Relaxed point defects in ThTiO4 (I41/amd)

Each is one defect in a periodic cell, named by the atoms that it adds and removes. Nearby atoms may have rearranged, and its site needn't be the most stable one. Unless it was free, the lattice is the bulk crystal's, which may come from another functional.

Ti in place of one O atom (O31Th8Ti9, charge +4), loosely relaxed in r2SCAN:
48
Lattice="0 7.3195 -6.6779 7.3195 0 -6.6779 -7.3195 0 -6.6779" pbc="T T T"
O -1.311 6.027 -17.231
Ti 0.024 5.618 -15.928
O -3.675 6.782 -15.478
O 3.588 6.825 -15.399
O -0.12 4.215 -14.811
O 0.167 6.863 -14.636
Th 0.001 1.917 -14.277
Ti -3.538 5.475 -14.219
Ti 3.764 5.55 -14.14
O -4.878 5.4 -12.99
O -2.243 5.506 -12.954
O 2.418 5.427 -12.923
O 5.132 5.973 -12.868
Th 0.036 5.521 -12.583
O 0.148 3.208 -12.288
Ti -1.833 0.195 -11.657
O 3.678 3.096 -11.321
O -3.817 3.196 -11.201
Ti 0.036 2.101 -10.88
Th 3.481 5.291 -10.766
Th -3.6 5.488 -10.821
O -5.976 5.45 -10.484
O 1.297 5.437 -10.413
O -1.319 5.555 -10.402
O -1.522 1.516 -10.137
O 1.279 1.867 -9.614
Th 3.584 1.761 -9.266
Ti -0.02 5.56 -9.158
Th -3.756 1.857 -9.129
O 3.789 4.081 -8.744
O -3.484 4.168 -8.631
O -0.047 4.137 -7.997
O 0.093 6.839 -7.825
Th -0.013 1.792 -7.483
O -2.333 1.748 -7.169
O 2.309 1.952 -7.164
O -5.025 1.773 -7.087
O 5.147 1.549 -6.497
Th 0.251 5.303 -5.951
Ti -3.653 1.759 -5.893
Ti 3.485 1.952 -5.808
O 0.034 0.504 -5.424
O -0.108 3.142 -5.421
O -3.713 0.458 -4.632
O 3.598 0.489 -4.644
Ti -0.095 1.801 -4.17
O 1.271 1.837 -2.978
O -1.397 1.753 -2.873

Ti in place of one O atom (O31Th8Ti9, charge +6), loosely relaxed in r2SCAN:
48
Lattice="0 7.3195 -6.6779 7.3195 0 -6.6779 -7.3195 0 -6.6779" pbc="T T T"
O 1.2 5.551 -17.049
Ti -0.057 5.711 -15.768
O -3.147 6.669 -15.581
O -0.109 4.314 -14.7
O 4.003 6.817 -14.683
O 0.239 6.884 -14.526
Th 0.123 2.057 -14.295
Ti -3.455 5.444 -14.214
Ti 3.649 5.163 -14.022
Ti 5.249 7.273 -13.088
O -4.827 5.584 -13
O -2.259 5.281 -12.881
O 2.296 5.185 -12.829
O 5.045 5.377 -12.697
Th -0.011 5.495 -12.412
O 0.037 3.072 -12.136
O -0.597 0.196 -11.86
O 3.59 3.037 -11.251
O -3.859 3.118 -11.169
Ti -0.097 1.778 -10.85
Th 3.405 5.287 -10.753
Th -3.628 5.396 -10.825
O -1.384 5.441 -10.334
O 1.258 5.723 -10.26
O 1.267 1.689 -9.688
O -1.377 1.944 -9.586
O 5.968 1.885 -9.542
Th 3.601 1.751 -9.183
Th -3.65 1.743 -9.101
Ti -0.14 5.665 -9.077
O -3.748 4.074 -8.756
O 3.698 4.073 -8.721
O 0.057 4.264 -7.953
O -0.471 6.93 -7.672
Th -0.075 1.89 -7.504
O -5.008 1.6 -7.05
O 2.24 2.01 -7.143
O -2.389 1.805 -7.036
O 4.992 1.781 -6.931
Th 0.347 5.296 -5.88
Ti -3.689 1.662 -5.773
Ti 3.461 1.972 -5.849
O -0.109 0.477 -5.394
O -0.024 3.157 -5.381
O 3.845 0.321 -5.082
O -3.63 0.368 -4.447
Ti -0.065 1.785 -4.16
O 1.327 1.715 -2.948

Ti in place of one O atom (O31Th8Ti9, charge -2), loosely relaxed in r2SCAN:
48
Lattice="0 7.3195 -6.6779 7.3195 0 -6.6779 -7.3195 0 -6.6779" pbc="T T T"
O 1.316 5.453 -17.078
Ti -0.098 5.714 -15.956
O 3.567 6.756 -15.451
O -3.548 6.763 -15.385
O -0.186 4.31 -14.773
O 0.008 6.904 -14.556
Th 0.01 1.998 -14.26
Ti -3.59 5.426 -14.177
Ti 3.612 5.455 -14.172
O 5.011 5.576 -13.003
O -2.296 5.388 -12.914
O 2.293 5.387 -12.912
O -4.923 5.504 -12.949
Th -0.008 5.52 -12.543
O 0.094 3.258 -12.212
O 3.621 3.109 -11.313
O -3.729 3.192 -11.188
Ti -0.226 1.943 -10.872
Th -3.651 5.428 -10.8
Th 3.581 5.377 -10.813
O 5.914 5.699 -10.601
O -1.347 5.535 -10.364
O 1.335 5.585 -10.349
O 1.267 1.626 -9.675
O -1.302 2.347 -9.371
Th 3.582 1.728 -9.178
Th -3.524 1.794 -9.208
Ti -0.009 5.599 -9.13
O -3.655 4.097 -8.682
O 3.697 4.085 -8.734
O 0.18 4.256 -7.913
O -0.038 6.925 -7.85
Th 0.095 1.885 -7.555
O 5.044 1.469 -7.223
O 2.384 1.891 -7.167
O -4.975 1.78 -7.127
O -2.283 1.725 -6.991
Ti -3.678 1.747 -5.856
Ti 3.752 1.844 -5.783
Th 0.148 5.432 -5.849
Ti 5.534 0.24 -5.524
O 0.081 0.488 -5.385
O 0.016 3.189 -5.416
O 3.601 0.349 -4.609
O -3.658 0.404 -4.628
Ti 0.038 1.838 -4.184
O 1.388 1.843 -2.972
O -1.353 1.851 -3.035

Ti in place of one O atom (O31Th8Ti9, charge +3, atomic moments summing to 0.9 μB), loosely relaxed in r2SCAN:
48
Lattice="0 7.3195 -6.6779 7.3195 0 -6.6779 -7.3195 0 -6.6779" pbc="T T T"
O -1.353 5.897 -17.224
Ti -0.03 5.61 -15.932
O -3.656 6.792 -15.432
O 3.571 6.828 -15.409
O -0.139 4.212 -14.789
O 0.091 6.865 -14.629
Th 0.032 1.929 -14.292
Ti -3.559 5.47 -14.188
Ti 3.732 5.536 -14.158
O -4.905 5.425 -12.964
O 2.392 5.412 -12.942
O -2.258 5.483 -12.931
O 5.095 5.935 -12.915
Th 0.037 5.522 -12.565
O 0.167 3.209 -12.287
Ti -1.825 0.261 -11.798
O 3.696 3.119 -11.316
O -3.801 3.19 -11.203
Ti 0.09 2.07 -10.89
Th 3.537 5.363 -10.771
Th -3.617 5.492 -10.815
O -5.985 5.451 -10.449
O 1.314 5.456 -10.389
O -1.322 5.555 -10.386
O -1.504 1.501 -10.204
O 1.318 1.826 -9.591
Th 3.615 1.78 -9.232
Th -3.727 1.828 -9.147
Ti -0.012 5.563 -9.146
O 3.77 4.095 -8.726
O -3.496 4.154 -8.649
O -0.046 4.149 -7.975
O 0.077 6.854 -7.821
Th 0.015 1.805 -7.484
O -2.309 1.771 -7.169
O -4.99 1.785 -7.086
O 2.305 1.945 -7.148
O 5.097 1.573 -6.619
Ti -3.625 1.782 -5.881
Th 0.202 5.334 -5.896
Ti 3.474 1.916 -5.782
O 0.045 0.503 -5.424
O -0.09 3.142 -5.41
O 3.52 0.448 -4.629
O -3.668 0.475 -4.628
Ti -0.067 1.799 -4.168
O 1.304 1.84 -2.982
O -1.378 1.759 -2.89

Ti in place of one O atom (O31Th8Ti9, charge +1, atomic moments summing to 0.8 μB), loosely relaxed in r2SCAN:
48
Lattice="0 7.3195 -6.6779 7.3195 0 -6.6779 -7.3195 0 -6.6779" pbc="T T T"
O -1.326 5.799 -17.242
O 1.354 5.454 -17.076
Ti -0.043 5.628 -15.917
O -3.581 6.788 -15.399
O 3.629 6.787 -15.362
O -0.12 4.249 -14.742
O 0.021 6.876 -14.616
Th 0.061 1.991 -14.314
Ti 3.614 5.434 -14.161
Ti -3.572 5.454 -14.173
O -2.274 5.446 -12.911
O 2.301 5.408 -12.9
O -4.916 5.479 -12.948
O 5.002 5.573 -12.949
Th 0.002 5.512 -12.509
O 0.06 3.184 -12.188
O 3.637 3.135 -11.289
O -3.658 3.188 -11.199
Ti -0.072 1.92 -10.874
Th 3.6 5.425 -10.793
Th -3.62 5.469 -10.805
O -1.327 5.51 -10.345
O 1.326 5.658 -10.306
O 1.325 1.648 -9.731
O -1.343 2.021 -9.551
Th -3.625 1.795 -9.163
Th 3.628 1.776 -9.208
Ti -0.031 5.639 -9.095
O -3.665 4.099 -8.682
O 3.733 4.108 -8.725
O 0.107 4.225 -7.961
O -0.214 6.91 -7.702
Th 0 1.845 -7.566
O 2.298 1.85 -7.193
O -4.994 1.766 -7.095
O -2.315 1.798 -7.038
O 5.075 1.773 -7.015
Ti 5.492 0.215 -5.788
Ti -3.667 1.782 -5.838
Ti 3.555 1.925 -5.84
Th 0.176 5.343 -5.831
O 0.018 0.472 -5.437
O -0.009 3.135 -5.427
O 3.743 0.415 -4.661
O -3.627 0.446 -4.602
Ti -0.009 1.781 -4.205
O -1.344 1.794 -2.977
O 1.365 1.784 -3.013

Ti in place of one O atom (O31Th8Ti9, charge +5, atomic moments summing to 0.6 μB), loosely relaxed in r2SCAN:
48
Lattice="0 7.3195 -6.6779 7.3195 0 -6.6779 -7.3195 0 -6.6779" pbc="T T T"
O 1.342 5.562 -17.143
Ti 0.126 5.581 -15.767
O -3.483 6.766 -15.521
O 3.99 6.851 -14.709
O 0.03 4.213 -14.607
O 0.036 6.859 -14.529
Th 0.126 2.01 -14.255
Ti -3.501 5.479 -14.203
Ti 3.63 5.197 -14.03
Ti 5.257 7.285 -13.156
O -4.868 5.524 -13
O -2.273 5.364 -12.883
O 2.311 5.238 -12.819
O 5.046 5.4 -12.74
Th -0.01 5.475 -12.423
O 0.032 3.068 -12.086
O -0.55 0.289 -12.005
O -3.856 3.127 -11.174
O 3.6 3.078 -11.241
Ti -0.101 1.758 -10.835
Th -3.61 5.417 -10.85
Th 3.475 5.347 -10.743
O -1.367 5.388 -10.328
O 1.288 5.657 -10.272
O 1.273 1.652 -9.678
O -1.393 1.928 -9.591
O 5.955 1.857 -9.532
Th 3.599 1.799 -9.179
Th -3.666 1.785 -9.09
Ti -0.104 5.59 -9.087
O -3.783 4.111 -8.757
O 3.722 4.111 -8.719
O 0.063 4.208 -7.932
O -0.488 6.884 -7.731
Th -0.078 1.822 -7.504
O 2.24 1.998 -7.133
O -5.002 1.648 -7.018
O -2.385 1.845 -7.028
O 4.976 1.813 -6.956
Ti -3.675 1.704 -5.76
Ti 3.469 1.98 -5.848
Th 0.292 5.268 -5.845
O -0.094 0.453 -5.364
O -0.03 3.119 -5.363
O 3.886 0.333 -5.093
O -3.614 0.407 -4.449
Ti -0.068 1.76 -4.133
O 1.328 1.705 -2.93

Ti in place of one O atom (O31Th8Ti9, charge -1, atomic moments summing to 0.7 μB), loosely relaxed in r2SCAN:
48
Lattice="0 7.3195 -6.6779 7.3195 0 -6.6779 -7.3195 0 -6.6779" pbc="T T T"
O -1.362 5.798 -17.251
O 1.337 5.457 -17.077
Ti -0.07 5.661 -15.933
O -3.554 6.769 -15.395
O 3.598 6.765 -15.426
O -0.143 4.267 -14.774
O -0.012 6.886 -14.593
Th 0.035 1.972 -14.288
Ti -3.581 5.435 -14.177
Ti 3.629 5.449 -14.162
O 5.018 5.581 -12.964
O -2.281 5.401 -12.921
O 2.301 5.386 -12.913
O -4.915 5.506 -12.948
Th 0 5.519 -12.531
O 0.045 3.236 -12.223
O 3.622 3.116 -11.303
O -3.709 3.198 -11.189
Ti -0.2 1.967 -10.873
Th -3.635 5.445 -10.799
Th 3.594 5.39 -10.804
O -1.331 5.523 -10.37
O 1.34 5.587 -10.349
O 1.263 1.602 -9.692
O -1.314 2.287 -9.388
Th 3.58 1.737 -9.189
Th -3.549 1.793 -9.197
Ti -0.005 5.594 -9.129
O -3.64 4.101 -8.68
O 3.709 4.09 -8.729
O 0.169 4.243 -7.92
O -0.075 6.912 -7.833
Th 0.062 1.876 -7.554
O 5.052 1.563 -7.151
O 2.353 1.87 -7.174
O -4.977 1.781 -7.129
O -2.295 1.735 -6.994
Ti -3.681 1.757 -5.848
Ti 3.676 1.875 -5.795
Th 0.165 5.414 -5.847
Ti 5.504 0.255 -5.588
O 0.065 0.482 -5.407
O -0.009 3.181 -5.408
O -3.649 0.417 -4.616
O 3.606 0.36 -4.627
Ti 0.014 1.82 -4.191
O -1.357 1.828 -3.014
O 1.379 1.827 -2.994
